Relaxed structures: Tl2CdGeS4

In Tl2CdGeS4, every Cd atom was replaced by Mg, Ca or Zn. Each began in the structure of Tl2CdGeS4, and the atoms and the lattice relaxed within its symmetry.

Tl2CdGeS4 (I-42m), relaxed in AM05 (Quantum ESPRESSO):
{"group": "I-42m", "cell": {"a": 7.768, "c": 6.522}, "sites": [["Cd", "2a", 0, 0, 0], ["Ge", "2b", 0, 0, 0.5], ["S", "8i", 0.16, 0.16, 0.7131], ["Tl", "4c", 0, 0.5, 0]]}

Tl2CdGeS4 (I-42m), relaxed in SCAN+rVV10 (VASP):
{"group": "I-42m", "cell": {"a": 7.738, "c": 6.543}, "sites": [["Cd", "2a", 0, 0, 0], ["Ge", "2b", 0, 0, 0.5], ["S", "8i", 0.1604, 0.1604, 0.7122], ["Tl", "4c", 0, 0.5, 0]]}

Tl2CdGeS4 (I-42m), relaxed in r2SCAN+SOC (our DFT code):
{"group": "I-42m", "cell": {"a": 7.825, "c": 6.562}, "sites": [["Cd", "2a", 0, 0, 0], ["Ge", "2b", 0, 0, 0.5], ["S", "8i", 0.1587, 0.1587, 0.7115], ["Tl", "4c", 0, 0.5, 0]]}

Tl2CdGeS4 (I-42m), relaxed in TPSSh (VASP):
{"group": "I-42m", "cell": {"a": 7.769, "c": 6.577}, "sites": [["Cd", "2a", 0, 0, 0], ["Ge", "2b", 0, 0, 0.5], ["S", "8i", 0.16, 0.16, 0.711], ["Tl", "4c", 0, 0.5, 0]]}

Tl2CdGeS4 (I-42m), relaxed in LDA (CP2K):
{"group": "I-42m", "cell": {"a": 7.574, "c": 6.452}, "sites": [["Cd", "2a", 0, 0, 0], ["Ge", "2b", 0, 0, 0.5], ["S", "8i", 0.1637, 0.1637, 0.712], ["Tl", "4c", 0, 0.5, 0]]}

Tl2MgGeS4 (I-42m), unstable to distortion according to a learned potential, relaxed in PBEsol (our DFT code):
{"group": "I-42m", "cell": {"a": 7.692, "c": 6.342}, "sites": [["Ge", "2b", 0, 0, 0.5], ["Mg", "2a", 0, 0, 0], ["S", "8i", 0.1607, 0.1607, 0.7215], ["Tl", "4c", 0, 0.5, 0]]}

Tl2MgGeS4 (I-42m), unstable to distortion according to a learned potential, relaxed in AM05 (Quantum ESPRESSO):
{"group": "I-42m", "cell": {"a": 7.782, "c": 6.365}, "sites": [["Ge", "2b", 0, 0, 0.5], ["Mg", "2a", 0, 0, 0], ["S", "8i", 0.1584, 0.1584, 0.7208], ["Tl", "4c", 0, 0.5, 0]]}

Tl2MgGeS4 (I-42m), unstable to distortion according to a learned potential, relaxed in SCAN+rVV10 (VASP):
{"group": "I-42m", "cell": {"a": 7.768, "c": 6.343}, "sites": [["Ge", "2b", 0, 0, 0.5], ["Mg", "2a", 0, 0, 0], ["S", "8i", 0.158, 0.158, 0.7222], ["Tl", "4c", 0, 0.5, 0]]}

Tl2MgGeS4 (I-42m), unstable to distortion according to a learned potential, relaxed in r2SCAN+SOC (our DFT code):
{"group": "I-42m", "cell": {"a": 7.853, "c": 6.366}, "sites": [["Ge", "2b", 0, 0, 0.5], ["Mg", "2a", 0, 0, 0], ["S", "8i", 0.1565, 0.1565, 0.721], ["Tl", "4c", 0, 0.5, 0]]}

Tl2MgGeS4 (I-42m), unstable to distortion according to a learned potential, relaxed in TPSSh (VASP):
{"group": "I-42m", "cell": {"a": 7.774, "c": 6.387}, "sites": [["Ge", "2b", 0, 0, 0.5], ["Mg", "2a", 0, 0, 0], ["S", "8i", 0.1579, 0.1579, 0.7212], ["Tl", "4c", 0, 0.5, 0]]}

Tl2MgGeS4 (I-42m), unstable to distortion according to a learned potential, relaxed in HSE06 (VASP):
{"group": "I-42m", "cell": {"a": 7.892, "c": 6.392}, "sites": [["Ge", "2b", 0, 0, 0.5], ["Mg", "2a", 0, 0, 0], ["S", "8i", 0.1547, 0.1547, 0.7205], ["Tl", "4c", 0, 0.5, 0]]}

Tl2MgGeS4 (I-42m), unstable to distortion according to a learned potential, relaxed in LDA (CP2K):
{"group": "I-42m", "cell": {"a": 7.577, "c": 6.317}, "sites": [["Ge", "2b", 0, 0, 0.5], ["Mg", "2a", 0, 0, 0], ["S", "8i", 0.1623, 0.1623, 0.7185], ["Tl", "4c", 0, 0.5, 0]]}

Tl2CaGeS4 (I-42m), unstable to distortion according to a learned potential, relaxed in PBEsol (our DFT code):
{"group": "I-42m", "cell": {"a": 7.578, "c": 6.805}, "sites": [["Ca", "2a", 0, 0, 0], ["Ge", "2b", 0, 0, 0.5], ["S", "8i", 0.1678, 0.1678, 0.6972], ["Tl", "4c", 0, 0.5, 0]]}

Tl2CaGeS4 (I-42m), unstable to distortion according to a learned potential, relaxed in AM05 (Quantum ESPRESSO):
{"group": "I-42m", "cell": {"a": 7.679, "c": 6.83}, "sites": [["Ca", "2a", 0, 0, 0], ["Ge", "2b", 0, 0, 0.5], ["S", "8i", 0.1652, 0.1652, 0.6964], ["Tl", "4c", 0, 0.5, 0]]}

Tl2CaGeS4 (I-42m), unstable to distortion according to a learned potential, relaxed in SCAN+rVV10 (VASP):
{"group": "I-42m", "cell": {"a": 7.634, "c": 6.86}, "sites": [["Ca", "2a", 0, 0, 0], ["Ge", "2b", 0, 0, 0.5], ["S", "8i", 0.1661, 0.1661, 0.6953], ["Tl", "4c", 0, 0.5, 0]]}

Tl2CaGeS4 (I-42m), unstable to distortion according to a learned potential, relaxed in r2SCAN+SOC (our DFT code):
{"group": "I-42m", "cell": {"a": 7.734, "c": 6.867}, "sites": [["Ca", "2a", 0, 0, 0], ["Ge", "2b", 0, 0, 0.5], ["S", "8i", 0.1639, 0.1639, 0.6951], ["Tl", "4c", 0, 0.5, 0]]}

Tl2CaGeS4 (I-42m), unstable to distortion according to a learned potential, relaxed in TPSSh (VASP):
{"group": "I-42m", "cell": {"a": 7.683, "c": 6.876}, "sites": [["Ca", "2a", 0, 0, 0], ["Ge", "2b", 0, 0, 0.5], ["S", "8i", 0.165, 0.165, 0.6953], ["Tl", "4c", 0, 0.5, 0]]}

Tl2CaGeS4 (I-42m), unstable to distortion according to a learned potential, relaxed in HSE06 (VASP):
{"group": "I-42m", "cell": {"a": 7.805, "c": 6.883}, "sites": [["Ca", "2a", 0, 0, 0], ["Ge", "2b", 0, 0, 0.5], ["S", "8i", 0.1617, 0.1617, 0.6944], ["Tl", "4c", 0, 0.5, 0]]}

Tl2CaGeS4 (I-42m), unstable to distortion according to a learned potential, relaxed in LDA (CP2K):
{"group": "I-42m", "cell": {"a": 7.462, "c": 6.754}, "sites": [["Ca", "2a", 0, 0, 0], ["Ge", "2b", 0, 0, 0.5], ["S", "8i", 0.1691, 0.1691, 0.6962], ["Tl", "4c", 0, 0.5, 0]]}

Tl2ZnGeS4 (I-42m), unstable to distortion according to a learned potential, relaxed in PBEsol (our DFT code):
{"group": "I-42m", "cell": {"a": 7.69, "c": 6.19}, "sites": [["Ge", "2b", 0, 0, 0.5], ["S", "8i", 0.1572, 0.1572, 0.7348], ["Tl", "4c", 0, 0.5, 0], ["Zn", "2a", 0, 0, 0]]}

Tl2ZnGeS4 (I-42m), unstable to distortion according to a learned potential, relaxed in AM05 (Quantum ESPRESSO):
{"group": "I-42m", "cell": {"a": 7.771, "c": 6.208}, "sites": [["Ge", "2b", 0, 0, 0.5], ["S", "8i", 0.1551, 0.1551, 0.7342], ["Tl", "4c", 0, 0.5, 0], ["Zn", "2a", 0, 0, 0]]}

Tl2ZnGeS4 (I-42m), unstable to distortion according to a learned potential, relaxed in SCAN+rVV10 (VASP):
{"group": "I-42m", "cell": {"a": 7.749, "c": 6.212}, "sites": [["Ge", "2b", 0, 0, 0.5], ["S", "8i", 0.1553, 0.1553, 0.7339], ["Tl", "4c", 0, 0.5, 0], ["Zn", "2a", 0, 0, 0]]}

Tl2ZnGeS4 (I-42m), unstable to distortion according to a learned potential, relaxed in r2SCAN+SOC (our DFT code):
{"group": "I-42m", "cell": {"a": 7.837, "c": 6.234}, "sites": [["Ge", "2b", 0, 0, 0.5], ["S", "8i", 0.1538, 0.1538, 0.7325], ["Tl", "4c", 0, 0.5, 0], ["Zn", "2a", 0, 0, 0]]}

Tl2ZnGeS4 (I-42m), unstable to distortion according to a learned potential, relaxed in TPSSh (VASP):
{"group": "I-42m", "cell": {"a": 7.757, "c": 6.256}, "sites": [["Ge", "2b", 0, 0, 0.5], ["S", "8i", 0.1556, 0.1556, 0.7315], ["Tl", "4c", 0, 0.5, 0], ["Zn", "2a", 0, 0, 0]]}

Tl2ZnGeS4 (I-42m), unstable to distortion according to a learned potential, relaxed in HSE06 (VASP):
{"group": "I-42m", "cell": {"a": 7.884, "c": 6.28}, "sites": [["Ge", "2b", 0, 0, 0.5], ["S", "8i", 0.1523, 0.1523, 0.7303], ["Tl", "4c", 0, 0.5, 0], ["Zn", "2a", 0, 0, 0]]}

Tl2ZnGeS4 (I-42m), unstable to distortion according to a learned potential, relaxed in LDA (CP2K):
{"group": "I-42m", "cell": {"a": 7.592, "c": 6.123}, "sites": [["Ge", "2b", 0, 0, 0.5], ["S", "8i", 0.1581, 0.1581, 0.7341], ["Tl", "4c", 0, 0.5, 0], ["Zn", "2a", 0, 0, 0]]}

Tl2ZnGeS4 (I-42m), held on the lattice of Tl2CdGeS4, relaxed in r2SCAN (our DFT code):
{"group": "I-42m", "cell": {"a": 7.835, "c": 6.573}, "sites": [["Ge", "2b", 0, 0, 0.5], ["S", "8i", 0.1509, 0.1509, 0.7301], ["Tl", "4c", 0, 0.5, 0], ["Zn", "2a", 0, 0, 0]]}

Tl2ZnGeS4 (I-42m), held on the lattice of Tl2CdGeS4, relaxed in PBEsol (our DFT code):
{"group": "I-42m", "cell": {"a": 7.684, "c": 6.492}, "sites": [["Ge", "2b", 0, 0, 0.5], ["S", "8i", 0.1545, 0.1545, 0.7326], ["Tl", "4c", 0, 0.5, 0], ["Zn", "2a", 0, 0, 0]]}

Tl2ZnGeS4 (I-42m), held on the lattice of Tl2CdGeS4, relaxed in AM05 (Quantum ESPRESSO):
{"group": "I-42m", "cell": {"a": 7.768, "c": 6.522}, "sites": [["Ge", "2b", 0, 0, 0.5], ["S", "8i", 0.1523, 0.1523, 0.732], ["Tl", "4c", 0, 0.5, 0], ["Zn", "2a", 0, 0, 0]]}

Tl2ZnGeS4 (I-42m), held on the lattice of Tl2CdGeS4, relaxed in SCAN+rVV10 (VASP):
{"group": "I-42m", "cell": {"a": 7.738, "c": 6.543}, "sites": [["Ge", "2b", 0, 0, 0.5], ["S", "8i", 0.1527, 0.1527, 0.7312], ["Tl", "4c", 0, 0.5, 0], ["Zn", "2a", 0, 0, 0]]}

Tl2ZnGeS4 (I-42m), held on the lattice of Tl2CdGeS4, relaxed in r2SCAN+SOC (our DFT code):
{"group": "I-42m", "cell": {"a": 7.825, "c": 6.562}, "sites": [["Ge", "2b", 0, 0, 0.5], ["S", "8i", 0.1512, 0.1512, 0.7301], ["Tl", "4c", 0, 0.5, 0], ["Zn", "2a", 0, 0, 0]]}

Tl2ZnGeS4 (I-42m), held on the lattice of Tl2CdGeS4, relaxed in TPSSh (VASP):
{"group": "I-42m", "cell": {"a": 7.768, "c": 6.578}, "sites": [["Ge", "2b", 0, 0, 0.5], ["S", "8i", 0.1526, 0.1526, 0.729], ["Tl", "4c", 0, 0.5, 0], ["Zn", "2a", 0, 0, 0]]}

Tl2ZnGeS4 (I-42m), held on the lattice of Tl2CdGeS4, relaxed in HSE06 (VASP):
{"group": "I-42m", "cell": {"a": 7.888, "c": 6.59}, "sites": [["Ge", "2b", 0, 0, 0.5], ["S", "8i", 0.1496, 0.1496, 0.7279], ["Tl", "4c", 0, 0.5, 0], ["Zn", "2a", 0, 0, 0]]}

Tl2ZnGeS4 (I-42m), held on the lattice of Tl2CdGeS4, relaxed in LDA (CP2K):
{"group": "I-42m", "cell": {"a": 7.574, "c": 6.452}, "sites": [["Ge", "2b", 0, 0, 0.5], ["S", "8i", 0.1554, 0.1554, 0.7319], ["Tl", "4c", 0, 0.5, 0], ["Zn", "2a", 0, 0, 0]]}
